Relaxed structures: RbAlC2O6

In RbAlC2O6, every Al atom was replaced by Sc, Ga or In. Each began in the structure of RbAlC2O6, and the atoms and the lattice relaxed within its symmetry.

RbAlC2O6 (R-3), relaxed in optB86b-vdW (VASP):
{"group": "R-3", "cell": {"a": 4.747, "c": 18.713}, "sites": [["Al", "3b", 0, 0, 0.5], ["C", "6c", 0, 0, 0.2232], ["O", "18f", 0.0331, 0.599, 0.8921], ["Rb", "3a", 0, 0, 0]]}

RbAlC2O6 (R-3), relaxed in r2SCAN+D3(BJ) (our DFT code):
{"group": "R-3", "cell": {"a": 4.707, "c": 18.818}, "sites": [["Al", "3b", 0, 0, 0.5], ["C", "6c", 0, 0, 0.2226], ["O", "18f", 0.0336, 0.4347, 0.8915], ["Rb", "3a", 0, 0, 0]]}

RbAlC2O6 (R-3), relaxed in mBEEF (VASP):
{"group": "R-3", "cell": {"a": 4.744, "c": 19.039}, "sites": [["Al", "3b", 0, 0, 0.5], ["C", "6c", 0, 0, 0.2222], ["O", "18f", 0.0337, 0.4423, 0.891], ["Rb", "3a", 0, 0, 0]]}

RbAlC2O6 (R-3), relaxed in HSE06 (our DFT code):
{"group": "R-3", "cell": {"a": 4.719, "c": 19.133}, "sites": [["Al", "3b", 0, 0, 0.5], ["C", "6c", 0, 0, 0.2219], ["O", "18f", 0.0347, 0.438, 0.8907], ["Rb", "3a", 0, 0, 0]]}

RbAlC2O6 (R-3), relaxed in LDA (CP2K):
{"group": "R-3", "cell": {"a": 4.68, "c": 18.48}, "sites": [["Al", "3b", 0, 0, 0.5], ["C", "6c", 0, 0, 0.2229], ["O", "18f", 0.033, 0.6033, 0.8919], ["Rb", "3a", 0, 0, 0]]}

RbScC2O6 (R-3), relaxed in PBEsol (our DFT code):
{"group": "R-3", "cell": {"a": 5.079, "c": 18.174}, "sites": [["C", "6c", 0, 0, 0.2316], ["O", "18f", 0.0476, 0.5776, 0.8997], ["Rb", "3a", 0, 0, 0], ["Sc", "3b", 0, 0, 0.5]]}

RbScC2O6 (R-3), relaxed in optB86b-vdW (VASP):
{"group": "R-3", "cell": {"a": 5.141, "c": 17.494}, "sites": [["C", "6c", 0, 0, 0.2345], ["O", "18f", 0.0464, 0.4827, 0.9027], ["Rb", "3a", 0, 0, 0], ["Sc", "3b", 0, 0, 0.5]]}

RbScC2O6 (R-3), relaxed in r2SCAN+D3(BJ) (our DFT code):
{"group": "R-3", "cell": {"a": 5.106, "c": 17.629}, "sites": [["C", "6c", 0, 0, 0.234], ["O", "18f", 0.0473, 0.5635, 0.9021], ["Rb", "3a", 0, 0, 0], ["Sc", "3b", 0, 0, 0.5]]}

RbScC2O6 (R-3), relaxed in mBEEF (VASP):
{"group": "R-3", "cell": {"a": 5.131, "c": 18.416}, "sites": [["C", "6c", 0, 0, 0.232], ["O", "18f", 0.0497, 0.4803, 0.8999], ["Rb", "3a", 0, 0, 0], ["Sc", "3b", 0, 0, 0.5]]}

RbScC2O6 (R-3), relaxed in HSE06 (our DFT code):
{"group": "R-3", "cell": {"a": 5.075, "c": 18.674}, "sites": [["C", "6c", 0, 0, 0.2303], ["O", "18f", 0.0495, 0.5781, 0.8983], ["Rb", "3a", 0, 0, 0], ["Sc", "3b", 0, 0, 0.5]]}

RbScC2O6 (R-3), relaxed in LDA (CP2K):
{"group": "R-3", "cell": {"a": 5.072, "c": 17.101}, "sites": [["C", "6c", 0, 0, 0.235], ["O", "18f", 0.0449, 0.4837, 0.9031], ["Rb", "3a", 0, 0, 0], ["Sc", "3b", 0, 0, 0.5]]}

RbGaC2O6 (R-3), relaxed in PBEsol (our DFT code):
{"group": "R-3", "cell": {"a": 4.767, "c": 19.294}, "sites": [["C", "6c", 0, 0, 0.2231], ["Ga", "3b", 0, 0, 0.5], ["O", "18f", 0.0425, 0.6195, 0.8922], ["Rb", "3a", 0, 0, 0]]}

RbGaC2O6 (R-3), relaxed in optB86b-vdW (VASP):
{"group": "R-3", "cell": {"a": 4.792, "c": 19.199}, "sites": [["C", "6c", 0, 0, 0.2238], ["Ga", "3b", 0, 0, 0.5], ["O", "18f", 0.0419, 0.4231, 0.8929], ["Rb", "3a", 0, 0, 0]]}

RbGaC2O6 (R-3), relaxed in r2SCAN+D3(BJ) (our DFT code):
{"group": "R-3", "cell": {"a": 4.751, "c": 19.245}, "sites": [["C", "6c", 0, 0, 0.2234], ["Ga", "3b", 0, 0, 0.5], ["O", "18f", 0.0415, 0.4254, 0.8924], ["Rb", "3a", 0, 0, 0]]}

RbGaC2O6 (R-3), relaxed in mBEEF (VASP):
{"group": "R-3", "cell": {"a": 4.811, "c": 19.412}, "sites": [["C", "6c", 0, 0, 0.2232], ["Ga", "3b", 0, 0, 0.5], ["O", "18f", 0.0423, 0.434, 0.8922], ["Rb", "3a", 0, 0, 0]]}

RbGaC2O6 (R-3), relaxed in HSE06 (our DFT code):
{"group": "R-3", "cell": {"a": 4.773, "c": 19.5}, "sites": [["C", "6c", 0, 0, 0.2229], ["Ga", "3b", 0, 0, 0.5], ["O", "18f", 0.0426, 0.4299, 0.8918], ["Rb", "3a", 0, 0, 0]]}

RbGaC2O6 (R-3), relaxed in LDA (CP2K):
{"group": "R-3", "cell": {"a": 4.728, "c": 18.93}, "sites": [["C", "6c", 0, 0, 0.2237], ["Ga", "3b", 0, 0, 0.5], ["O", "18f", 0.042, 0.42, 0.8928], ["Rb", "3a", 0, 0, 0]]}

RbInC2O6 (R-3), relaxed in PBEsol (our DFT code):
{"group": "R-3", "cell": {"a": 4.981, "c": 19.605}, "sites": [["C", "6c", 0, 0, 0.2276], ["In", "3b", 0, 0, 0.5], ["O", "18f", 0.032, 0.2733, 0.2295], ["Rb", "3a", 0, 0, 0]]}

RbInC2O6 (R-3), relaxed in optB86b-vdW (VASP):
{"group": "R-3", "cell": {"a": 5.012, "c": 19.458}, "sites": [["C", "6c", 0, 0, 0.2285], ["In", "3b", 0, 0, 0.5], ["O", "18f", 0.0326, 0.7589, 0.2303], ["Rb", "3a", 0, 0, 0]]}

RbInC2O6 (R-3), relaxed in r2SCAN+D3(BJ) (our DFT code):
{"group": "R-3", "cell": {"a": 4.974, "c": 19.513}, "sites": [["C", "6c", 0, 0, 0.2282], ["In", "3b", 0, 0, 0.5], ["O", "18f", 0.0366, 0.7621, 0.2299], ["Rb", "3a", 0, 0, 0]]}

RbInC2O6 (R-3), relaxed in mBEEF (VASP):
{"group": "R-3", "cell": {"a": 5.025, "c": 19.679}, "sites": [["C", "6c", 0, 0, 0.2283], ["In", "3b", 0, 0, 0.5], ["O", "18f", 0.0445, 0.7698, 0.23], ["Rb", "3a", 0, 0, 0]]}

RbInC2O6 (R-3), relaxed in HSE06 (our DFT code):
{"group": "R-3", "cell": {"a": 4.996, "c": 19.785}, "sites": [["C", "6c", 0, 0, 0.2276], ["In", "3b", 0, 0, 0.5], ["O", "18f", 0.0417, 0.2743, 0.2293], ["Rb", "3a", 0, 0, 0]]}

RbInC2O6 (R-3), relaxed in LDA (CP2K):
{"group": "R-3", "cell": {"a": 4.94, "c": 19.212}, "sites": [["C", "6c", 0, 0, 0.2281], ["In", "3b", 0, 0, 0.5], ["O", "18f", 0.0274, 0.2729, 0.2299], ["Rb", "3a", 0, 0, 0]]}

RbGaC2O6 (R-3), held on the lattice of RbAlC2O6, relaxed in r2SCAN (our DFT code):
{"group": "R-3", "cell": {"a": 4.716, "c": 18.978}, "sites": [["C", "6c", 0, 0, 0.2242], ["Ga", "3b", 0, 0, 0.5], ["O", "18f", 0.0407, 0.6182, 0.8932], ["Rb", "3a", 0, 0, 0]]}

RbGaC2O6 (R-3), held on the lattice of RbAlC2O6, relaxed in PBEsol (our DFT code):
{"group": "R-3", "cell": {"a": 4.721, "c": 18.879}, "sites": [["C", "6c", 0, 0, 0.2243], ["Ga", "3b", 0, 0, 0.5], ["O", "18f", 0.0414, 0.6219, 0.8934], ["Rb", "3a", 0, 0, 0]]}

RbGaC2O6 (R-3), held on the lattice of RbAlC2O6, relaxed in optB86b-vdW (VASP):
{"group": "R-3", "cell": {"a": 4.746, "c": 18.715}, "sites": [["C", "6c", 0, 0, 0.2251], ["Ga", "3b", 0, 0, 0.5], ["O", "18f", 0.0406, 0.6203, 0.8942], ["Rb", "3a", 0, 0, 0]]}

RbGaC2O6 (R-3), held on the lattice of RbAlC2O6, relaxed in r2SCAN+D3(BJ) (our DFT code):
{"group": "R-3", "cell": {"a": 4.707, "c": 18.82}, "sites": [["C", "6c", 0, 0, 0.2246], ["Ga", "3b", 0, 0, 0.5], ["O", "18f", 0.0404, 0.422, 0.8936], ["Rb", "3a", 0, 0, 0]]}

RbGaC2O6 (R-3), held on the lattice of RbAlC2O6, relaxed in mBEEF (VASP):
{"group": "R-3", "cell": {"a": 4.744, "c": 19.038}, "sites": [["C", "6c", 0, 0, 0.2245], ["Ga", "3b", 0, 0, 0.5], ["O", "18f", 0.0408, 0.6128, 0.8934], ["Rb", "3a", 0, 0, 0]]}

RbGaC2O6 (R-3), held on the lattice of RbAlC2O6, relaxed in HSE06 (our DFT code):
{"group": "R-3", "cell": {"a": 4.719, "c": 19.136}, "sites": [["C", "6c", 0, 0, 0.224], ["Ga", "3b", 0, 0, 0.5], ["O", "18f", 0.0415, 0.425, 0.8929], ["Rb", "3a", 0, 0, 0]]}

RbGaC2O6 (R-3), held on the lattice of RbAlC2O6, relaxed in LDA (CP2K):
{"group": "R-3", "cell": {"a": 4.68, "c": 18.482}, "sites": [["C", "6c", 0, 0, 0.2249], ["Ga", "3b", 0, 0, 0.5], ["O", "18f", 0.0408, 0.4164, 0.894], ["Rb", "3a", 0, 0, 0]]}
